Relaxed structures: C2/m Ga2O3(100) on Pbcn Rh2S3(100)

2 cells of Ga2O3(100) on 1 of Rh2S3(100), with [001] along [010]; the film is strained by +3.1% and +1.1% in the plane and −2.2% along its normal. The learned potential PET-MAD placed the film on the substrate, for up to three pairs of terminations. DFT then relaxed up to 6 Å on each side of the interface, with the rest of the substrate held and the rest of the film rigid, and the same atoms of each slab alone.

The interface (32 Ga, 48 O, 24 Rh and 36 S atoms), relaxed in r2SCAN+rVV10:
140
Lattice="5.9894 0 0 0 6.1446 0 0 0 60.48" pbc="T T F"
S 3.631 0.635 6.656
S 2.353 3.712 6.655
Rh 4.384 2.779 7.175
Rh 1.596 5.851 7.175
S 0.33 1.489 7.893
S 5.654 4.557 7.892
Rh 4.485 0.188 8.859
Rh 1.502 3.262 8.861
S 3.618 2.393 9.284
S 2.368 5.468 9.283
S 0.655 2.417 10.888
S 5.334 5.49 10.888
Rh 1.482 0.196 11.269
Rh 4.507 3.269 11.27
S 3.283 1.536 12.179
S 2.706 4.608 12.179
Rh 1.489 2.872 13.085
Rh 4.5 5.944 13.085
S 0.654 0.655 13.467
S 5.335 3.727 13.467
S 3.648 0.655 15.135
S 2.341 3.727 15.135
Rh 4.484 2.872 15.517
Rh 1.505 5.944 15.517
S 0.288 1.536 16.422
S 5.701 4.608 16.422
Rh 4.484 0.201 17.328
Rh 1.505 3.273 17.328
S 3.648 2.418 17.71
S 2.341 5.49 17.71
S 0.654 2.418 19.377
S 5.335 5.49 19.377
Rh 1.489 0.201 19.759
Rh 4.5 3.273 19.759
S 3.283 1.536 20.665
S 2.706 4.608 20.665
Rh 1.489 2.872 21.571
Rh 4.5 5.944 21.571
S 0.654 0.655 21.952
S 5.335 3.727 21.952
S 3.648 0.655 23.62
S 2.341 3.727 23.62
Rh 4.484 2.872 24.002
Rh 1.505 5.944 24.002
S 0.288 1.536 24.908
S 5.701 4.608 24.908
Rh 4.473 0.203 25.814
Rh 1.517 3.275 25.814
S 3.643 2.41 26.201
S 2.348 5.482 26.202
S 0.668 2.406 27.835
S 5.328 5.48 27.834
Rh 1.502 0.174 28.23
Rh 4.495 3.247 28.227
S 3.307 1.476 29.221
S 2.693 4.548 29.22
Rh 1.423 2.76 29.977
Rh 4.581 5.834 29.978
S 0.595 0.658 30.374
S 5.403 3.729 30.366
O 1.718 2.61 32.334
O 4.347 5.68 32.357
O 4.216 2.52 32.628
O 1.854 5.593 32.595
Ga 3.015 1.014 32.704
Ga 3.05 4.086 32.704
Ga 0.007 2.581 33.212
Ga 0.083 5.655 33.203
O 0.079 1.042 34.256
O 0.034 4.118 34.254
O 2.99 1.021 34.589
O 3.02 4.092 34.589
Ga 3.057 2.556 35.576
Ga 3.037 5.629 35.575
Ga 5.934 1.032 36.199
Ga 5.926 4.107 36.199
O 4.73 2.563 36.331
O 4.718 5.644 36.324
O 1.368 2.573 36.393
O 1.356 5.638 36.396
O 0.135 1.021 38.183
O 0.135 4.093 38.183
O 2.822 1.054 38.272
Ga 1.595 2.593 38.342
O 2.822 4.126 38.272
Ga 1.595 5.665 38.342
Ga 4.48 1.032 39.1
Ga 4.48 4.105 39.1
O 4.532 2.568 40.122
O 4.532 5.641 40.122
O 1.451 2.579 40.253
O 1.451 5.651 40.253
Ga 1.501 1.042 41.275
Ga 1.501 4.114 41.275
Ga 4.388 2.555 42.033
Ga 4.388 5.627 42.033
O 3.16 1.022 42.104
O 3.16 4.094 42.104
O 5.847 1.052 42.192
O 5.847 4.125 42.192
O 4.621 2.557 43.991
O 4.621 5.629 43.991
O 1.319 2.59 44.081
O 1.319 5.662 44.081
Ga 0.092 1.057 44.151
Ga 0.092 4.129 44.151
Ga 2.977 2.569 44.909
Ga 2.977 5.641 44.909
O 3.029 1.032 45.931
O 3.029 4.104 45.931
O 5.937 1.043 46.062
O 5.937 4.115 46.062
Ga 5.987 2.578 47.083
Ga 5.987 5.651 47.083
Ga 2.884 1.019 47.842
Ga 2.884 4.091 47.842
O 1.656 2.558 47.912
O 1.656 5.63 47.912
O 4.343 2.588 48
O 4.343 5.661 48
O 3.11 1.04 49.791
O 3.11 4.112 49.791
O 5.75 1.044 49.858
O 5.75 4.117 49.858
Ga 4.543 2.579 49.988
Ga 4.543 5.652 49.988
Ga 1.433 1.043 50.623
Ga 1.433 4.115 50.623
O 1.47 2.579 51.617
O 1.47 5.651 51.617
O 4.416 2.58 51.924
O 4.416 5.652 51.924
Ga 4.428 1.044 52.967
Ga 4.428 4.116 52.967
Ga 1.442 2.578 53.501
Ga 1.442 5.65 53.501
O 0.164 1.042 53.749
O 0.164 4.115 53.749
O 2.711 1.042 53.77
O 2.711 4.114 53.77

The strained slab of C2/m Ga2O3(100) alone (32 Ga and 48 O atoms), relaxed in r2SCAN+rVV10:
80
Lattice="5.9894 0 0 0 6.1446 0 0 0 34.56" pbc="T T F"
O 1.767 2.575 6.617
O 4.315 2.575 6.638
O 1.767 5.647 6.616
O 4.315 5.647 6.638
Ga 3.038 1.039 6.877
Ga 3.038 4.111 6.877
Ga 0.051 2.575 7.414
Ga 0.051 5.647 7.414
O 0.063 1.039 8.457
O 0.063 4.111 8.457
O 3.015 1.037 8.757
O 3.015 4.11 8.757
Ga 3.051 2.573 9.753
Ga 3.051 5.646 9.753
Ga 5.933 1.039 10.392
Ga 5.933 4.111 10.392
O 4.724 2.574 10.513
O 4.724 5.646 10.513
O 1.371 2.577 10.579
O 1.371 5.65 10.579
O 0.142 1.029 12.371
O 0.142 4.101 12.371
O 2.829 1.062 12.46
Ga 1.602 2.601 12.53
O 2.829 4.134 12.46
Ga 1.602 5.673 12.53
Ga 4.487 1.04 13.288
Ga 4.487 4.113 13.288
O 4.539 2.576 14.31
O 4.539 5.648 14.31
O 1.458 2.587 14.441
O 1.458 5.659 14.441
Ga 1.508 1.05 15.463
Ga 1.508 4.122 15.463
Ga 4.395 2.563 16.221
Ga 4.395 5.635 16.221
O 3.167 1.03 16.292
O 3.167 4.102 16.292
O 5.854 1.06 16.38
O 5.854 4.133 16.38
O 4.628 2.565 18.179
O 4.628 5.637 18.179
Ga 0.098 1.065 18.339
O 1.325 2.598 18.269
Ga 0.098 4.137 18.339
O 1.325 5.67 18.269
Ga 2.984 2.577 19.097
Ga 2.984 5.649 19.097
O 3.036 1.04 20.119
O 3.036 4.112 20.119
O 5.944 1.051 20.25
O 5.944 4.123 20.25
Ga 0.005 2.586 21.271
Ga 0.005 5.659 21.271
Ga 2.891 1.027 22.03
Ga 2.891 4.099 22.03
O 1.663 2.566 22.1
O 1.663 5.638 22.1
O 4.35 2.596 22.189
O 4.35 5.669 22.189
O 3.117 1.048 23.979
O 5.757 1.052 24.046
O 3.117 4.12 23.979
O 5.757 4.125 24.046
Ga 4.55 2.587 24.176
Ga 4.55 5.66 24.176
Ga 1.44 1.051 24.811
Ga 1.44 4.123 24.811
O 1.477 2.587 25.805
O 1.477 5.659 25.805
O 4.423 2.588 26.112
O 4.423 5.66 26.112
Ga 4.435 1.052 27.155
Ga 4.435 4.124 27.155
Ga 1.449 2.586 27.689
Ga 1.449 5.658 27.689
O 0.171 1.05 27.937
O 0.171 4.123 27.937
O 2.718 1.05 27.959
O 2.718 4.122 27.959
